Relaxed crystal structures

Bi2MnFeO6 (P1), relaxed in r2SCAN:
{"group": "P1", "cell": {"a": 5.529, "b": 5.586, "c": 8.037, "alpha": 90.84, "beta": 90.61, "gamma": 90.92}, "sites": [["Bi", "1a", 0, 0, 0], ["Bi", "1a", 0.0039, 0.0072, 0.4986], ["Bi", "1a", 0.4829, 0.5038, 0.5004], ["Bi", "1a", 0.4897, 0.4912, 0.9991], ["Mn", "1a", 0.4982, 0.9466, 0.2815], ["Mn", "1a", 0.501, 0.9331, 0.7873], ["Fe", "1a", 0.9883, 0.4562, 0.2756], ["Fe", "1a", 0.9942, 0.4425, 0.7776], ["O", "1a", 0.0551, 0.4107, 0.5381], ["O", "1a", 0.2178, 0.705, 0.8408], ["O", "1a", 0.2285, 0.1579, 0.2802], ["O", "1a", 0.2723, 0.2128, 0.8392], ["O", "1a", 0.2739, 0.6674, 0.2767], ["O", "1a", 0.4381, 0.9012, 0.5566], ["O", "1a", 0.5725, 0.912, 0.0238], ["O", "1a", 0.6815, 0.5953, 0.7713], ["O", "1a", 0.7334, 0.1934, 0.3317], ["O", "1a", 0.7505, 0.7031, 0.3272], ["O", "1a", 0.8149, 0.1044, 0.7664], ["O", "1a", 0.926, 0.4018, 0.0422]]}

Bi4MnFe3O12 (Cc), relaxed in r2SCAN:
{"group": "Cc", "cell": {"a": 11.324, "b": 11.165, "c": 7.86, "beta": 89.38}, "sites": [["Bi", "4a", 0.996, 0.7513, 0], ["Bi", "4a", 0.2512, 0.4971, -0.0083], ["Bi", "4a", 0.2555, 0.0042, -0.0022], ["Bi", "4a", 0.5023, 0.7485, -0.0078], ["Mn", "4a", 0.2196, 0.7499, 0.2118], ["Fe", "4a", 0.4717, 0.5038, 0.2147], ["Fe", "4a", 0.4806, -0.0002, 0.2211], ["Fe", "4a", 0.722, 0.7501, 0.2234], ["O", "4a", 0.3536, 0.6317, 0.141], ["O", "4a", 0.3115, 0.8911, 0.2252], ["O", "4a", 0.207, 0.7221, 0.4509], ["O", "4a", 0.5546, 0.3534, 0.2318], ["O", "4a", 0.5982, 0.6156, 0.1543], ["O", "4a", 0.4461, 0.5456, 0.4534], ["O", "4a", 0.5675, 0.851, 0.2257], ["O", "4a", 0.6043, 0.118, 0.1732], ["O", "4a", 0.453, 0.0217, 0.463], ["O", "4a", 0.8462, 0.6316, 0.1781], ["O", "4a", 0.8111, 0.8982, 0.2325], ["O", "4a", 0.6925, 0.7146, 0.4656]]}

BiNiO2F (Cc), relaxed in r2SCAN:
{"group": "Cc", "cell": {"a": 9.802, "b": 5.606, "c": 5.661, "beta": 124.87}, "sites": [["Bi", "4a", 0.995, 0.7831, 0.975], ["Ni", "4a", 0.2271, 0.771, 0.7777], ["F", "4a", 0.1872, 0.5428, 0.4561], ["O", "4a", 0.2354, 0.0711, 0.5992], ["O", "4a", 0.4683, 0.6672, 0.0558]]}

Bi2Mn2O3Se2 (I4/mmm), relaxed in r2SCAN:
{"group": "I4/mmm", "cell": {"a": 4.006, "c": 19.235}, "sites": [["Bi", "4e", 0, 0, 0.1865], ["Mn", "4c", 0, 0.5, 0], ["O", "2a", 0, 0, 0], ["O", "4d", 0, 0.5, 0.25], ["Se", "4e", 0, 0, 0.3995]]}

BiFeO3 (Cc), relaxed in r2SCAN:
{"group": "Cc", "cell": {"a": 9.215, "b": 10.757, "c": 7.404, "beta": 127.04}, "sites": [["Bi", "4a", 0, 0.0473, 0], ["Bi", "4a", 0.1929, 0.3127, 0.8682], ["Fe", "4a", 0.1566, 0.2666, 0.3534], ["Fe", "4a", 0.4642, 0.0091, 0.4716], ["O", "4a", 0.0433, 0.152, 0.7971], ["O", "4a", 0.0573, 0.339, 0.4891], ["O", "4a", 0.173, 0.3784, 0.1595], ["O", "4a", 0.2371, 0.0978, 0.3339], ["O", "4a", 0.4124, 0.3089, 0.6047], ["O", "4a", 0.4761, 0.0539, 0.2272]]}

Bi2Fe2O5(OH)2 (Cc), relaxed in r2SCANh:
{"group": "Cc", "cell": {"a": 10.256, "b": 10.891, "c": 7.857, "beta": 133.78}, "sites": [["Bi", "4a", 0.487, 0.0404, 0.27], ["Bi", "4a", 0.7562, 0.2481, 0.1943], ["Fe", "4a", 0.0156, -0.0554, 0.2207], ["Fe", "4a", 0.2147, 0.2421, 0.2067], ["O", "4a", 0.0935, 0.107, 0.2305], ["O", "4a", 0.7915, 0.0855, 0.6439], ["O", "4a", 0.5705, 0.1166, 0.1133], ["O", "4a", 0.7528, 0.1642, -0.0525], ["O", "4a", 0.2126, 0.1374, -0.0144], ["O", "4a", 0.9622, 0.8786, 0.9631], ["O", "4a", -0.0267, 0.3123, 0.9322], ["H", "4a", -0.0326, 0.1419, 0.1225], ["H", "4a", 0.7988, 0.0274, 0.7442]]}

Bi2Mn2O3Se2 (I4/mmm), relaxed in HSE06:
{"group": "I4/mmm", "cell": {"a": 4.016, "c": 19.171}, "sites": [["Bi", "4e", 0, 0, 0.1871], ["Mn", "4c", 0, 0.5, 0], ["O", "2a", 0, 0, 0], ["O", "4d", 0, 0.5, 0.25], ["Se", "4e", 0, 0, 0.3979]]}

BiFeSiO5 (Cc), relaxed in r2SCANh:
{"group": "Cc", "cell": {"a": 6.591, "b": 8.969, "c": 6.942, "beta": 112.36}, "sites": [["Bi", "4a", 0, 0.1812, 0.29], ["Fe", "4a", 0.4921, 0.0028, 0.5149], ["Si", "4a", -0.0147, 0.1756, 0.7646], ["O", "4a", 0.4909, 0.0789, 0.7656], ["O", "4a", 0.1682, 0.0706, 0.933], ["O", "4a", 0.8056, 0.0718, 0.5918], ["O", "4a", 0.3767, 0.2152, 0.3908], ["O", "4a", 0.5925, 0.22, 0.1302]]}
